Relaxed surfaces of CrN2H2 (P63/mmc)

Miller indices refer to the conventional cell with roughly a = 2.8 Å, c = 10.6 Å. A slab's termination, or an adsorbate's site, needn't be the most stable one. Unless it was free, the lattice is the bulk crystal's, which may come from another functional.

A (0001) slab (2 Cr, 4 H and 4 N atoms), relaxed in r2SCAN+rVV10 with the first 4 atoms held:
10
Lattice="2.7196 0 0 -1.3598 2.3552 0 0 0 24.1215" pbc="T T F"
N 1.36 0.785 10.41
H 1.36 0.785 11.425
H 0 1.57 12.697
N 0 1.57 13.711
H 1.36 0.785 7.14
N 1.36 0.785 8.156
Cr 0 0 9.282
Cr 0 0 14.839
N 0 1.57 15.965
H 0 1.57 16.981
